Relaxed point defects in CdGeIn2N4 (Pmn21)

Each is one defect in a periodic cell, named by the atoms that it adds and removes. Nearby atoms may have rearranged, and its site needn't be the most stable one. Unless it was free, the lattice is the bulk crystal's, which may come from another functional.

In in place of one N atom (Cd8Ge8In17N31, charge -1, atomic moments summing to 0.6 μB), relaxed in r2SCAN:
64
Lattice="6.992 5.8776 -5.5826 6.992 -5.8776 -5.5826 -6.992 5.8776 -5.5826" pbc="T T T"
N 6.826 4.968 -14.47
In 8.691 4.043 -13.981
In 5.139 3.886 -13.869
N 6.972 1.203 -12.078
N 1.956 4.036 -11.975
N 8.97 3.962 -11.839
N 1.934 9.848 -11.791
N 10.505 0.785 -11.695
N 4.961 3.931 -11.738
N 3.43 6.657 -11.719
In 1.854 1.908 -11.573
In 8.756 1.924 -11.178
Cd 6.971 4.837 -11.159
Cd 0.041 4.925 -11.187
Ge 3.441 4.87 -11.171
In 5.161 1.878 -11.147
In 1.736 7.812 -11.128
N 3.531 -1.226 -9.337
N 10.497 -1.115 -9.276
N 3.529 4.961 -9.307
N -1.637 1.87 -8.995
In 1.901 1.879 -9.005
N 8.564 1.92 -9.034
N 5.587 1.972 -9.047
N -1.582 7.798 -9.03
N 1.495 7.846 -8.993
N 6.943 -0.711 -8.913
N 6.983 5.076 -8.918
N -0.043 5.219 -8.923
In 8.688 -1.895 -8.54
In 5.301 -1.982 -8.364
Cd 10.44 0.936 -8.365
Ge 7.062 1.075 -8.362
In -1.69 3.931 -8.375
In 5.187 3.985 -8.408
In 8.713 3.95 -8.351
Ge -0.051 6.996 -8.359
Cd 3.491 6.975 -8.359
Ge -0.183 0.882 -8.305
Cd 4.026 0.673 -8.174
In 1.779 4.336 -8.213
N 6.97 -4.755 -6.604
N 6.986 1.162 -6.497
N -0.121 1.018 -6.413
N -3.392 6.53 -6.356
N 4.997 3.992 -6.257
N 5.054 -1.93 -6.221
N -1.961 3.917 -6.243
N 1.898 4.085 -6.055
N 3.536 0.725 -5.979
In 1.717 1.922 -5.748
In 5.278 -3.978 -5.563
In -1.83 1.889 -5.575
In 5.25 1.979 -5.57
Ge -3.487 4.816 -5.633
Cd -0.105 4.998 -5.588
Cd 6.968 4.977 -5.579
Ge 3.506 -1.101 -5.549
Ge 3.508 4.88 -5.538
N 3.503 -1.267 -3.705
N -1.537 1.913 -3.463
N 1.508 1.899 -3.528
Cd 3.479 0.869 -3.011
Ge -0.021 1.005 -2.876

In in place of one Cd atom (Cd7Ge8In17N32, charge +1), relaxed in r2SCAN:
64
Lattice="6.992 5.8776 -5.5826 6.992 -5.8776 -5.5826 -6.992 5.8776 -5.5826" pbc="T T T"
N 6.993 5.127 -14.514
In 5.261 3.97 -13.978
In 8.726 3.97 -13.979
N 6.995 1.07 -12.056
N 1.962 3.961 -11.813
N 5.035 3.968 -11.826
N 8.953 3.969 -11.828
N 2.003 9.826 -11.817
N 3.509 0.749 -11.712
N 10.479 0.749 -11.711
N 3.5 6.632 -11.706
In 1.765 1.903 -11.176
In 5.217 1.937 -11.174
In 8.772 1.938 -11.174
Ge 3.5 4.833 -11.172
Cd 6.994 4.945 -11.189
In 1.76 7.78 -11.171
N 10.477 -1.15 -9.299
N 3.511 -1.15 -9.299
N 3.499 4.729 -9.303
N 6.994 -0.747 -9.021
N -1.536 1.908 -9.024
N 1.539 1.907 -9.024
N 5.458 1.915 -9.03
N 8.53 1.915 -9.031
N -1.525 7.787 -9.012
N 1.529 7.787 -9.012
N 0.002 5.114 -8.89
N 6.994 5.124 -8.915
In 5.26 -1.923 -8.372
In 8.729 -1.923 -8.371
Cd 3.501 0.938 -8.396
Cd 10.486 0.937 -8.397
Ge 0.002 1.042 -8.383
Ge 6.994 1.055 -8.397
In -1.739 3.951 -8.402
In 1.743 3.951 -8.403
In 5.26 3.966 -8.382
In 8.727 3.966 -8.383
Cd 3.5 6.815 -8.403
Ge 0.002 6.911 -8.377
N 6.994 -4.74 -6.509
N 6.994 1.125 -6.528
N 0.002 1.154 -6.515
N 5.035 -1.917 -6.23
N 4.994 3.949 -6.233
N -1.879 4 -6.208
N 1.883 4 -6.209
N 3.497 0.754 -6.123
In 5.232 -3.975 -5.593
Ge 3.497 -1.045 -5.59
Cd 6.994 -0.948 -5.593
In -1.758 1.898 -5.588
In 1.763 1.898 -5.587
In 5.236 1.903 -5.588
Ge -3.477 4.841 -5.577
Ge 3.481 4.84 -5.577
Cd 6.994 4.925 -5.622
In 0.002 4.955 -5.626
N 3.497 -1.149 -3.721
N -1.528 1.916 -3.442
N 1.532 1.916 -3.441
Cd 3.496 0.938 -2.821
Ge 0.002 1.041 -2.794

In in place of one Ge atom (Cd8Ge7In17N32, charge -1), relaxed in r2SCAN:
64
Lattice="6.992 5.8776 -5.5826 6.992 -5.8776 -5.5826 -6.992 5.8776 -5.5826" pbc="T T T"
N 6.991 4.889 -14.585
In 5.249 3.902 -13.969
In 8.733 3.902 -13.969
N 6.991 1.156 -12.098
N 5.018 3.941 -11.817
N 8.965 3.941 -11.817
N 1.963 4.003 -11.829
N 1.98 9.82 -11.832
N 3.5 0.737 -11.719
N 10.482 0.737 -11.719
N 3.505 6.638 -11.71
In 1.786 1.943 -11.197
In 5.222 1.897 -11.17
In 8.76 1.897 -11.17
Ge 3.505 4.846 -11.171
Cd 6.991 4.899 -11.161
In 1.765 7.782 -11.177
N 3.49 -1.162 -9.303
N 10.492 -1.162 -9.303
N 3.529 4.777 -9.309
N -1.72 2.011 -9.091
N 1.718 2.01 -9.09
N 5.469 1.917 -9.03
N 8.514 1.917 -9.029
N -1.547 7.731 -9.035
N 1.545 7.731 -9.035
N 6.991 -0.732 -8.934
N -0.001 5.106 -8.9
N 6.991 5.129 -8.872
In 5.262 -1.882 -8.381
In 8.72 -1.882 -8.382
Cd 3.513 0.934 -8.396
Cd 10.47 0.934 -8.396
In -0.001 1.018 -8.385
Ge 6.991 1.056 -8.381
In -1.773 3.989 -8.387
In 1.771 3.989 -8.387
In 5.253 3.96 -8.389
In 8.73 3.96 -8.389
Cd 3.508 6.824 -8.391
Ge -0.001 6.902 -8.383
N 6.992 -4.723 -6.485
N 6.991 1.146 -6.513
N -0.001 1.115 -6.286
N 5.027 -1.874 -6.245
N 5.011 3.943 -6.249
N -1.96 3.97 -6.225
N 1.959 3.97 -6.226
N 3.485 0.761 -6.127
In 5.204 -3.935 -5.616
Ge 3.486 -1.031 -5.588
Cd 6.991 -0.94 -5.588
In 5.225 1.905 -5.594
Ge -3.499 4.827 -5.586
Ge 3.498 4.827 -5.587
Cd -0.001 4.935 -5.626
Cd 6.991 4.919 -5.641
In -1.769 1.928 -5.542
In 1.767 1.928 -5.543
N 3.461 -1.1 -3.727
N -1.54 1.941 -3.384
N 1.537 1.941 -3.385
Cd 3.481 0.947 -2.808
Ge -0.001 1.057 -2.774
